Relaxed structures from a DFT study of Al on Ge's site at the intrinsic stacking fault on (111) in Ge (Fd-3m)

They can include metastable forms, forms that only their symmetry keeps from distorting, and reference structures, such as a clean host or a free molecule. Many lattices were held, and may come from another functional. Learned potentials proposed many of the starting structures, and made any amorphous part.

A periodic cell with the fault and a point defect at one site (1 Al and 191 Ge atoms, charge -1), relaxed in r2SCAN:
192
Lattice="12.0491 -6.9566 0 0 13.9131 0 0 0 26.2725" pbc="T T T"
Ge 6.021 -3.477 2.437
Ge 10.041 -3.479 2.439
Ge 0 -0.001 2.441
Ge 4.016 0 2.439
Ge 8.033 -0.001 2.444
Ge 2.008 3.478 2.439
Ge 6.028 3.48 2.437
Ge 10.041 3.478 2.44
Ge 0 6.952 2.438
Ge 4.016 6.956 2.444
Ge 8.033 6.956 2.439
Ge 2.008 10.434 2.439
Ge 8.029 -4.636 3.255
Ge 2.01 -1.16 3.262
Ge 6.024 -1.159 3.264
Ge 10.041 -1.161 3.264
Ge 0 2.32 3.262
Ge 4.021 2.321 3.255
Ge 8.034 2.319 3.264
Ge 2.008 5.796 3.264
Ge 6.026 5.797 3.264
Ge 10.04 5.797 3.262
Ge 0 9.27 3.255
Ge 4.016 9.276 3.264
Ge 8.029 -4.636 5.712
Ge 2.008 -1.159 5.721
Ge 6.023 -1.159 5.725
Ge 10.042 -1.162 5.726
Ge 0.001 2.317 5.721
Ge 4.021 2.321 5.712
Ge 8.034 2.32 5.725
Ge 2.007 5.795 5.725
Ge 6.026 5.797 5.725
Ge 10.043 5.797 5.721
Ge 0 9.27 5.712
Ge 4.015 9.276 5.725
Ge 10.033 -5.792 6.532
Ge 4.015 -2.318 6.549
Ge 8.032 -2.32 6.543
Ge 2.018 1.164 6.532
Ge 6.025 1.161 6.543
Ge 10.043 1.158 6.543
Ge 0.001 4.634 6.549
Ge 4.018 4.636 6.543
Ge 8.036 4.639 6.548
Ge 2.007 8.115 6.543
Ge 6.025 8.118 6.542
Ge 0.001 11.584 6.532
Ge 4.011 -2.317 9.009
Ge 8.037 -2.324 9.001
Ge 1.993 1.149 8.981
Ge 6.019 1.158 9.001
Ge 10.041 1.164 9.002
Ge 0 4.631 9.009
Ge 4.011 4.633 9.002
Ge 8.037 4.64 9.009
Ge 2.006 8.12 9.002
Ge 6.029 8.114 9.001
Ge 10.056 8.106 8.981
Ge 0 11.61 8.981
Ge 6.024 -3.478 9.823
Ge 10.04 -3.492 9.827
Ge 0 -0.001 9.824
Ge 4.007 0.007 9.827
Ge 8.033 -0.001 9.818
Ge 2.01 3.465 9.827
Ge 6.026 3.479 9.823
Ge 10.053 3.483 9.827
Ge 0 6.954 9.823
Ge 4.017 6.956 9.818
Ge 8.043 6.964 9.826
Ge 1.997 10.439 9.827
Ge 6.019 -3.474 12.302
Ge 10.021 -3.488 12.309
Al 0.002 0 12.292
Ge 4.021 0.022 12.309
Ge 8.034 0 12.295
Ge 2.03 3.469 12.309
Ge 6.032 3.483 12.302
Ge 10.06 3.465 12.309
Ge 0.001 6.948 12.302
Ge 4.018 6.957 12.295
Ge 8.031 6.979 12.309
Ge 1.991 10.421 12.31
Ge 10.047 -5.801 13.116
Ge 4.004 -2.312 13.108
Ge 8.026 -2.309 13.114
Ge 10.036 1.148 13.114
Ge 2.004 1.156 13.117
Ge 6.037 1.16 13.114
Ge 0 4.623 13.108
Ge 4.023 4.648 13.114
Ge 8.045 4.644 13.108
Ge 2.014 8.104 13.114
Ge 6.013 8.117 13.114
Ge 0 11.599 13.116
Ge 10.029 -5.79 15.583
Ge 4.013 -2.317 15.589
Ge 8.034 -2.318 15.592
Ge 2.023 1.167 15.583
Ge 6.026 1.159 15.592
Ge 10.041 1.159 15.592
Ge 0.001 4.633 15.589
Ge 4.017 4.638 15.592
Ge 8.038 4.64 15.589
Ge 2.01 8.116 15.592
Ge 6.025 8.115 15.592
Ge 0.001 11.578 15.583
Ge 6.024 -3.476 16.411
Ge 10.042 -3.48 16.419
Ge 0.002 0 16.393
Ge 4.018 0.002 16.419
Ge 8.034 0 16.416
Ge 2.011 3.477 16.42
Ge 6.029 3.481 16.412
Ge 10.045 3.479 16.42
Ge 0.001 6.954 16.412
Ge 4.018 6.957 16.415
Ge 8.036 6.959 16.419
Ge 2.008 10.435 16.419
Ge 6.025 -3.479 18.87
Ge 10.042 -3.475 18.874
Ge 0.001 0 18.852
Ge 4.019 -0.002 18.874
Ge 8.033 0 18.873
Ge 2.008 3.481 18.874
Ge 6.025 3.478 18.87
Ge 10.038 3.477 18.874
Ge 0 6.956 18.871
Ge 4.016 6.956 18.873
Ge 8.03 6.954 18.874
Ge 2.012 10.433 18.874
Ge 8.034 -4.638 19.691
Ge 2.006 -1.158 19.688
Ge 6.027 -1.16 19.694
Ge 10.042 -1.158 19.695
Ge 0.001 2.315 19.688
Ge 4.017 2.319 19.691
Ge 8.032 2.318 19.695
Ge 2.009 5.799 19.695
Ge 6.024 5.796 19.694
Ge 10.045 5.799 19.688
Ge 0.001 9.276 19.691
Ge 4.019 9.275 19.694
Ge 2.007 -1.159 22.148
Ge 0 2.317 22.148
Ge 10.042 5.797 22.147
Ge 8.032 -4.638 22.151
Ge 6.026 -1.16 22.153
Ge 10.041 -1.159 22.153
Ge 4.017 2.318 22.151
Ge 8.032 2.318 22.153
Ge 2.008 5.798 22.154
Ge 6.024 5.796 22.153
Ge 0 9.275 22.151
Ge 4.017 9.274 22.153
Ge 10.041 -5.797 22.971
Ge 4.016 -2.318 22.97
Ge 8.034 -2.319 22.974
Ge 2.008 1.159 22.972
Ge 6.025 1.159 22.975
Ge 10.042 1.16 22.975
Ge 0.001 4.636 22.971
Ge 4.016 4.637 22.975
Ge 8.035 4.638 22.971
Ge 2.009 8.117 22.975
Ge 6.025 8.115 22.974
Ge 0 11.595 22.972
Ge 10.04 -5.798 25.431
Ge 4.014 -2.318 25.429
Ge 8.032 -2.319 25.433
Ge 2.008 1.159 25.431
Ge 6.025 1.159 25.433
Ge 10.041 1.159 25.434
Ge 0 4.635 25.43
Ge 4.016 4.637 25.433
Ge 8.034 4.638 25.429
Ge 2.008 8.115 25.434
Ge 6.024 8.115 25.433
Ge 0 11.594 25.431
Ge 6.022 -3.477 26.251
Ge 10.041 -3.479 26.253
Ge 0 0 26.254
Ge 4.016 0 26.253
Ge 8.033 0 26.256
Ge 2.008 3.478 26.253
Ge 6.027 3.479 26.251
Ge 10.041 3.478 26.253
Ge 0 6.953 26.252
Ge 4.017 6.956 26.256
Ge 8.033 6.956 26.253
Ge 2.008 10.435 26.253

A periodic cell with the fault and a point defect at one site (1 Al and 191 Ge atoms, charge -1), relaxed in r2SCAN:
192
Lattice="12.0491 -6.9566 0 0 13.9131 0 0 0 26.2725" pbc="T T T"
Ge 6.02 -3.476 2.437
Ge 10.042 -3.48 2.443
Ge 0 0 2.446
Ge 4.014 0 2.443
Ge 8.033 0 2.445
Ge 2.007 3.476 2.443
Ge 6.029 3.481 2.437
Ge 10.042 3.48 2.443
Ge 0 6.951 2.437
Ge 4.016 6.956 2.445
Ge 8.035 6.957 2.442
Ge 2.007 10.436 2.443
Ge 8.027 -4.634 3.254
Ge 2.008 -1.159 3.272
Ge 6.023 -1.158 3.264
Ge 10.041 -1.162 3.264
Ge 0.001 2.318 3.272
Ge 4.023 2.323 3.254
Ge 8.035 2.32 3.264
Ge 2.008 5.795 3.264
Ge 6.027 5.798 3.264
Ge 10.042 5.798 3.272
Ge 0 9.268 3.254
Ge 4.015 9.277 3.264
Ge 8.03 -4.636 5.709
Ge 2 -1.155 5.732
Ge 6.022 -1.158 5.725
Ge 10.042 -1.162 5.725
Ge 0 2.309 5.732
Ge 4.02 2.321 5.709
Ge 8.035 2.321 5.725
Ge 2.008 5.794 5.725
Ge 6.027 5.798 5.725
Ge 10.049 5.802 5.732
Ge 0 9.271 5.709
Ge 4.014 9.277 5.725
Ge 4.012 -2.316 6.546
Ge 8.03 -2.32 6.54
Ge 6.026 1.163 6.54
Ge 10.044 1.158 6.54
Ge 0 4.631 6.546
Ge 4.02 4.637 6.54
Ge 8.039 4.641 6.546
Ge 2.006 8.114 6.54
Ge 6.025 8.119 6.54
Ge 10.024 -5.787 6.551
Ge 2.026 1.17 6.551
Ge 0.001 11.574 6.551
Ge 10.048 -5.803 8.999
Ge 4.005 -2.313 9.007
Ge 8.026 -2.311 9
Ge 10.037 1.15 9
Ge 2 1.154 8.999
Ge 6.034 1.16 9
Ge -0.001 4.624 9.007
Ge 4.022 4.645 9
Ge 8.043 4.643 9.006
Ge 2.011 8.106 9
Ge 6.014 8.117 9
Ge -0.001 11.602 8.999
Ge 6.018 -3.475 9.811
Ge 10.022 -3.488 9.802
Al 0 0 9.821
Ge 4.018 0.021 9.802
Ge 8.033 0 9.813
Ge 2.027 3.469 9.802
Ge 6.031 3.482 9.811
Ge 10.058 3.466 9.802
Ge 0 6.949 9.812
Ge 4.017 6.956 9.813
Ge 8.031 6.977 9.802
Ge 1.99 10.423 9.802
Ge 6.024 -3.477 12.29
Ge 10.041 -3.491 12.285
Ge 0 0 12.288
Ge 4.007 0.008 12.285
Ge 8.034 0 12.291
Ge 2.01 3.465 12.285
Ge 6.027 3.479 12.29
Ge 10.054 3.484 12.285
Ge 0.001 6.955 12.29
Ge 4.017 6.957 12.29
Ge 8.044 6.964 12.285
Ge 1.997 10.44 12.285
Ge 10.056 -5.806 13.135
Ge 4.011 -2.316 13.107
Ge 8.037 -2.322 13.113
Ge 1.993 1.15 13.136
Ge 6.02 1.157 13.113
Ge 10.041 1.164 13.113
Ge 0 4.632 13.107
Ge 4.012 4.634 13.113
Ge 8.038 4.64 13.107
Ge 2.008 8.121 13.112
Ge 6.029 8.113 13.113
Ge 0 11.611 13.135
Ge 10.034 -5.793 15.603
Ge 4.015 -2.318 15.587
Ge 8.034 -2.319 15.59
Ge 2.017 1.164 15.603
Ge 6.025 1.159 15.59
Ge 10.042 1.16 15.59
Ge 0.001 4.635 15.587
Ge 4.017 4.637 15.59
Ge 8.036 4.639 15.587
Ge 2.009 8.116 15.59
Ge 6.025 8.116 15.59
Ge 0.001 11.585 15.603
Ge 6.024 -3.477 16.412
Ge 10.042 -3.475 16.421
Ge 0.002 0 16.412
Ge 4.021 -0.001 16.421
Ge 8.034 0 16.414
Ge 2.01 3.481 16.422
Ge 6.028 3.48 16.412
Ge 10.04 3.477 16.421
Ge 0.001 6.955 16.412
Ge 4.018 6.957 16.414
Ge 8.032 6.956 16.421
Ge 2.012 10.434 16.421
Ge 6.025 -3.479 18.871
Ge 10.042 -3.475 18.876
Ge 0 0 18.868
Ge 4.019 -0.003 18.876
Ge 8.033 0 18.872
Ge 2.008 3.481 18.877
Ge 6.025 3.478 18.871
Ge 10.038 3.477 18.877
Ge 0 6.956 18.871
Ge 4.017 6.956 18.872
Ge 8.03 6.954 18.876
Ge 2.012 10.433 18.876
Ge 8.034 -4.638 19.692
Ge 2.008 -1.159 19.693
Ge 6.027 -1.161 19.696
Ge 10.042 -1.157 19.696
Ge 0.001 2.318 19.693
Ge 4.017 2.319 19.693
Ge 8.032 2.318 19.696
Ge 2.009 5.799 19.696
Ge 6.024 5.796 19.696
Ge 10.043 5.798 19.693
Ge 0.001 9.275 19.693
Ge 4.019 9.274 19.696
Ge 8.033 -4.638 22.153
Ge 2.008 -1.159 22.152
Ge 6.026 -1.16 22.155
Ge 10.041 -1.158 22.155
Ge 0 2.318 22.152
Ge 4.017 2.318 22.153
Ge 8.032 2.318 22.155
Ge 2.009 5.798 22.155
Ge 6.023 5.796 22.155
Ge 10.042 5.797 22.152
Ge 0 9.275 22.153
Ge 4.018 9.274 22.155
Ge 10.042 -5.797 22.975
Ge 4.016 -2.318 22.972
Ge 8.034 -2.319 22.976
Ge 2.009 1.159 22.975
Ge 6.025 1.159 22.977
Ge 10.042 1.16 22.976
Ge 0.001 4.637 22.973
Ge 4.016 4.637 22.976
Ge 8.034 4.638 22.972
Ge 2.009 8.117 22.976
Ge 6.026 8.115 22.976
Ge 0.001 11.594 22.975
Ge 10.041 -5.798 25.434
Ge 4.015 -2.318 25.431
Ge 8.033 -2.319 25.435
Ge 2.008 1.159 25.434
Ge 6.024 1.159 25.436
Ge 10.041 1.16 25.435
Ge 0 4.635 25.431
Ge 4.016 4.637 25.435
Ge 8.034 4.638 25.43
Ge 2.008 8.116 25.435
Ge 6.025 8.115 25.435
Ge 0 11.594 25.434
Ge 6.022 -3.477 26.252
Ge 10.042 -3.479 26.256
Ge 0 0 26.258
Ge 4.016 -0.001 26.256
Ge 8.033 0 26.257
Ge 2.008 3.478 26.256
Ge 6.028 3.48 26.252
Ge 10.041 3.479 26.256
Ge 0.001 6.953 26.252
Ge 4.017 6.957 26.257
Ge 8.034 6.956 26.256
Ge 2.009 10.436 26.256

A periodic cell with the fault and a point defect at one site (1 Al and 191 Ge atoms, charge -1), relaxed in r2SCAN:
192
Lattice="12.0491 -6.9566 0 0 13.9131 0 0 0 26.2725" pbc="T T T"
Ge 6.024 -3.478 2.444
Ge 10.036 -3.476 2.433
Ge 0.001 0.001 2.444
Ge 4.014 0.001 2.444
Ge 8.031 0 2.444
Ge 2.008 3.476 2.443
Ge 6.028 3.481 2.433
Ge 10.041 3.479 2.444
Ge 0 6.955 2.444
Ge 4.016 6.955 2.444
Ge 8.034 6.957 2.444
Ge 2.008 10.43 2.433
Ge 8.033 -4.636 3.264
Ge 12.04 -4.632 3.256
Ge 6.023 -1.159 3.267
Ge 10.04 -1.16 3.264
Ge 4.026 2.325 3.256
Ge 8.033 2.32 3.264
Ge 2.008 5.796 3.267
Ge 6.026 5.796 3.264
Ge 10.042 5.798 3.267
Ge 0.001 9.275 3.264
Ge 4.015 9.275 3.264
Ge 2.008 12.743 3.256
Ge 8.038 -4.64 5.725
Ge 6.021 -1.157 5.728
Ge 10.045 -1.164 5.725
Ge 2.007 -1.142 5.708
Ge 0.015 2.31 5.709
Ge 4.001 2.31 5.709
Ge 8.027 2.316 5.725
Ge 2.008 5.793 5.729
Ge 6.019 5.793 5.725
Ge 10.044 5.799 5.729
Ge 0 9.281 5.725
Ge 4.015 9.282 5.725
Ge 10.05 -5.793 6.547
Ge 4.008 -2.312 6.547
Ge 8.033 -2.319 6.542
Ge 2.008 1.16 6.549
Ge 6.015 1.163 6.547
Ge 10.041 1.159 6.537
Ge 0.002 4.628 6.547
Ge 4.015 4.628 6.547
Ge 8.033 4.638 6.542
Ge 2.008 8.116 6.542
Ge 6.024 8.116 6.537
Ge 0.008 11.6 6.547
Ge 4.034 -2.311 9.01
Ge 8.039 -2.323 9.002
Ge 6.026 1.138 9.01
Al 2.008 1.159 9.001
Ge 10.04 1.159 8.996
Ge 0.016 4.649 9.01
Ge 3.998 4.649 9.01
Ge 8.025 4.633 9.002
Ge 12.029 4.646 9.01
Ge 2.008 8.124 9.002
Ge 6.024 8.116 8.996
Ge 10.038 8.095 9.01
Ge 10.052 -3.485 9.808
Ge 0.003 0.002 9.814
Ge 4.012 0.002 9.815
Ge 8.044 -0.001 9.811
Ge 12.044 0.01 9.81
Ge 2.008 3.474 9.814
Ge 6.013 3.472 9.808
Ge 10.034 3.469 9.811
Ge 4.021 6.966 9.811
Ge 8.021 6.956 9.811
Ge 2.008 10.448 9.808
Ge 6.03 10.426 9.81
Ge 6.025 -3.478 12.289
Ge 10.044 -3.479 12.288
Ge 4.031 -0.007 12.282
Ge 8.034 0.002 12.29
Ge 2.009 3.495 12.282
Ge 6.023 3.478 12.288
Ge 10.043 3.478 12.29
Ge 12.037 6.949 12.281
Ge 0 6.957 12.289
Ge 4.019 6.957 12.289
Ge 8.034 6.958 12.29
Ge 2.009 10.438 12.288
Ge 10.042 -5.798 13.121
Ge 4.017 -2.317 13.121
Ge 8.034 -2.319 13.113
Ge 2.008 1.16 13.095
Ge 6.024 1.158 13.121
Ge 10.041 1.159 13.116
Ge 0.001 4.638 13.121
Ge 4.015 4.638 13.121
Ge 8.032 4.637 13.114
Ge 2.008 8.118 13.113
Ge 6.025 8.116 13.116
Ge 0 11.596 13.121
Ge 10.04 -5.795 15.595
Ge 4.017 -2.32 15.595
Ge 8.034 -2.318 15.591
Ge 2.009 1.16 15.574
Ge 6.027 1.161 15.595
Ge 10.042 1.16 15.592
Ge -0.001 4.639 15.595
Ge 4.019 4.639 15.595
Ge 8.034 4.639 15.591
Ge 2.009 8.116 15.591
Ge 6.026 8.116 15.592
Ge 0.001 11.593 15.595
Ge 6.027 -3.478 16.417
Ge 10.041 -3.476 16.419
Ge 0.005 0.003 16.412
Ge 4.015 0.003 16.412
Ge 8.035 0.001 16.418
Ge 2.01 3.476 16.412
Ge 6.028 3.48 16.419
Ge 10.042 3.479 16.418
Ge 0.002 6.958 16.417
Ge 4.018 6.958 16.418
Ge 8.034 6.958 16.418
Ge 2.01 10.434 16.419
Ge 6.026 -3.478 18.874
Ge 10.041 -3.478 18.876
Ge 0.001 0.001 18.869
Ge 4.016 0.001 18.869
Ge 8.034 -0.001 18.874
Ge 2.009 3.477 18.869
Ge 6.025 3.478 18.875
Ge 10.04 3.478 18.874
Ge 0.001 6.958 18.874
Ge 4.016 6.958 18.874
Ge 8.032 6.956 18.874
Ge 2.008 10.435 18.876
Ge 8.034 -4.638 19.695
Ge 2.009 -1.158 19.694
Ge 6.024 -1.158 19.691
Ge 10.042 -1.159 19.695
Ge 0.002 2.319 19.694
Ge 4.016 2.319 19.694
Ge 8.033 2.319 19.695
Ge 2.009 5.796 19.691
Ge 6.025 5.798 19.695
Ge 10.043 5.798 19.691
Ge 0 9.276 19.695
Ge 4.018 9.276 19.695
Ge 8.033 -4.638 22.154
Ge 2.008 -1.159 22.154
Ge 6.023 -1.159 22.151
Ge 10.041 -1.159 22.154
Ge 0.001 2.319 22.154
Ge 4.016 2.319 22.154
Ge 8.033 2.319 22.154
Ge 2.008 5.796 22.151
Ge 6.024 5.797 22.154
Ge 10.042 5.798 22.151
Ge 0 9.276 22.154
Ge 4.017 9.276 22.154
Ge 10.042 -5.797 22.975
Ge 4.017 -2.318 22.975
Ge 8.031 -2.317 22.972
Ge 2.009 1.16 22.977
Ge 6.025 1.159 22.975
Ge 10.041 1.16 22.976
Ge 0.001 4.638 22.975
Ge 4.017 4.638 22.975
Ge 8.035 4.639 22.972
Ge 2.009 8.114 22.972
Ge 6.025 8.116 22.976
Ge 0 11.595 22.975
Ge 10.041 -5.797 25.434
Ge 4.016 -2.319 25.434
Ge 8.03 -2.317 25.43
Ge 2.008 1.159 25.437
Ge 6.024 1.159 25.434
Ge 10.041 1.159 25.436
Ge 0 4.637 25.434
Ge 4.016 4.638 25.434
Ge 8.036 4.639 25.43
Ge 2.008 8.112 25.43
Ge 6.024 8.116 25.436
Ge 0 11.594 25.434
Ge 10.037 -3.476 26.249
Ge 6.029 3.481 26.249
Ge 2.008 10.43 26.249
Ge 6.024 -3.478 26.256
Ge -0.001 0 26.257
Ge 4.017 0 26.257
Ge 8.033 0 26.256
Ge 2.008 3.479 26.257
Ge 10.042 3.479 26.256
Ge 0 6.956 26.256
Ge 4.016 6.956 26.256
Ge 8.034 6.957 26.256

A periodic cell with the fault and a point defect at one site (1 Al and 191 Ge atoms, charge -1), relaxed in r2SCAN:
192
Lattice="12.0491 -6.9566 0 0 13.9131 0 0 0 26.2725" pbc="T T T"
Ge 6.031 -3.482 2.444
Al 0 0.001 2.441
Ge 8.033 0.001 2.442
Ge 6.018 3.475 2.444
Ge 0 6.966 2.445
Ge 4.016 6.957 2.442
Ge 10.057 -3.466 2.454
Ge 4.018 -0.019 2.454
Ge 1.992 3.49 2.454
Ge 10.023 3.488 2.454
Ge 8.031 6.937 2.454
Ge 2.026 10.444 2.455
Ge 8.044 -4.643 3.25
Ge 4.007 2.314 3.25
Ge 0.001 9.289 3.25
Ge 2.003 -1.155 3.254
Ge 6.035 -1.16 3.253
Ge 10.038 -1.15 3.253
Ge 0.001 2.312 3.254
Ge 8.028 2.312 3.253
Ge 2.012 5.807 3.254
Ge 6.016 5.796 3.253
Ge 10.047 5.802 3.255
Ge 4.023 9.269 3.253
Ge 8.038 -4.64 5.712
Ge 2.026 -1.169 5.705
Ge 6.026 -1.162 5.716
Ge 10.043 -1.156 5.716
Ge 0 2.339 5.705
Ge 4.011 2.317 5.712
Ge 8.029 2.32 5.716
Ge 2.006 5.8 5.716
Ge 6.023 5.795 5.716
Ge 10.024 5.788 5.705
Ge 0 9.282 5.712
Ge 4.02 9.277 5.716
Ge 10.05 -5.801 6.524
Ge 4.02 -2.32 6.545
Ge 8.036 -2.32 6.532
Ge 2.001 1.156 6.524
Ge 6.022 1.159 6.532
Ge 10.042 1.163 6.532
Ge 0 4.642 6.546
Ge 4.015 4.637 6.532
Ge 8.03 4.637 6.546
Ge 2.008 8.12 6.532
Ge 6.028 8.116 6.532
Ge 0.001 11.605 6.524
Ge 10.041 -5.798 8.982
Ge 4.022 -2.323 8.998
Ge 8.034 -2.319 8.99
Ge 2.007 1.159 8.983
Ge 6.022 1.158 8.99
Ge 10.039 1.162 8.991
Ge -0.001 4.646 8.998
Ge 4.013 4.637 8.991
Ge 8.025 4.634 8.998
Ge 2.008 8.118 8.99
Ge 6.025 8.115 8.99
Ge -0.001 11.595 8.982
Ge 6.029 -3.48 9.82
Ge 10.042 -3.479 9.813
Ge 0 0 9.811
Ge 4.014 0 9.814
Ge 8.032 0.001 9.814
Ge 2.007 3.477 9.814
Ge 6.019 3.476 9.82
Ge 10.041 3.481 9.814
Ge 0 6.963 9.82
Ge 4.016 6.957 9.814
Ge 8.035 6.957 9.813
Ge 2.008 10.437 9.814
Ge 6.028 -3.479 12.294
Ge 10.041 -3.478 12.29
Ge 0.001 0.001 12.288
Ge 4.016 0.002 12.29
Ge 8.033 0.001 12.291
Ge 2.009 3.479 12.29
Ge 6.022 3.478 12.295
Ge 10.042 3.48 12.29
Ge 0 6.961 12.295
Ge 4.017 6.958 12.291
Ge 8.034 6.958 12.29
Ge 2.008 10.436 12.29
Ge 10.041 -5.797 13.118
Ge 4.016 -2.318 13.116
Ge 8.034 -2.318 13.121
Ge 2.007 1.16 13.119
Ge 6.023 1.158 13.121
Ge 10.039 1.161 13.121
Ge -0.001 4.638 13.117
Ge 4.014 4.639 13.121
Ge 8.032 4.638 13.116
Ge 2.009 8.118 13.121
Ge 6.024 8.115 13.121
Ge -0.001 11.595 13.119
Ge 10.041 -5.796 15.595
Ge 4.015 -2.317 15.592
Ge 8.033 -2.317 15.596
Ge 2.008 1.161 15.595
Ge 6.025 1.16 15.596
Ge 10.04 1.161 15.596
Ge 0 4.638 15.592
Ge 4.016 4.639 15.596
Ge 8.034 4.64 15.592
Ge 2.009 8.117 15.596
Ge 6.024 8.117 15.596
Ge 0 11.596 15.595
Ge 6.023 -3.475 16.417
Ge 10.042 -3.477 16.42
Ge 0.001 0.002 16.42
Ge 4.017 0.001 16.42
Ge 8.034 0.002 16.422
Ge 2.009 3.48 16.42
Ge 6.027 3.481 16.417
Ge 10.041 3.48 16.42
Ge 0.001 6.956 16.417
Ge 4.017 6.958 16.422
Ge 8.034 6.958 16.419
Ge 2.009 10.437 16.42
Ge 6.021 -3.475 18.873
Ge 10.04 -3.477 18.877
Ge -0.001 0.001 18.878
Ge 4.016 0.001 18.877
Ge 8.032 0.001 18.879
Ge 2.008 3.479 18.877
Ge 6.027 3.481 18.873
Ge 10.04 3.479 18.877
Ge 0 6.954 18.874
Ge 4.016 6.957 18.879
Ge 8.032 6.958 18.876
Ge 2.008 10.436 18.877
Ge 8.029 -4.634 19.691
Ge 2.009 -1.158 19.699
Ge 6.024 -1.158 19.699
Ge 10.041 -1.159 19.699
Ge 0 2.321 19.699
Ge 4.02 2.323 19.691
Ge 8.033 2.321 19.699
Ge 2.008 5.798 19.699
Ge 6.025 5.799 19.699
Ge 10.04 5.798 19.699
Ge 0 9.272 19.691
Ge 4.016 9.277 19.699
Ge 8.028 -4.634 22.148
Ge 4.02 2.322 22.148
Ge 0 9.271 22.148
Ge 2.006 -1.158 22.158
Ge 6.023 -1.158 22.16
Ge 10.041 -1.159 22.16
Ge 0 2.318 22.158
Ge 8.033 2.32 22.16
Ge 2.008 5.797 22.16
Ge 6.025 5.798 22.16
Ge 10.042 5.799 22.158
Ge 4.015 9.277 22.159
Ge 10.031 -5.79 22.97
Ge 4.015 -2.317 22.981
Ge 8.032 -2.318 22.979
Ge 2.018 1.166 22.97
Ge 6.024 1.162 22.979
Ge 10.042 1.16 22.979
Ge 0 4.637 22.981
Ge 4.018 4.638 22.979
Ge 8.035 4.64 22.981
Ge 2.007 8.117 22.979
Ge 6.025 8.118 22.979
Ge 0 11.584 22.97
Ge 10.055 -5.805 25.421
Ge 4.013 -2.316 25.442
Ge 8.038 -2.322 25.44
Ge 1.993 1.152 25.422
Ge 6.018 1.157 25.44
Ge 10.041 1.167 25.44
Ge 0 4.635 25.442
Ge 4.011 4.634 25.44
Ge 8.036 4.64 25.442
Ge 2.008 8.124 25.441
Ge 6.03 8.114 25.44
Ge 0 11.612 25.422
Ge 6.024 -3.477 26.255
Ge 10.043 -3.487 26.261
Ge 0 0.001 26.259
Ge 4.007 0.004 26.261
Ge 8.033 0.001 26.253
Ge 2.007 3.469 26.262
Ge 6.026 3.48 26.255
Ge 10.049 3.486 26.262
Ge 0 6.957 26.255
Ge 4.017 6.957 26.253
Ge 8.043 6.961 26.261
Ge 2.001 10.443 26.262
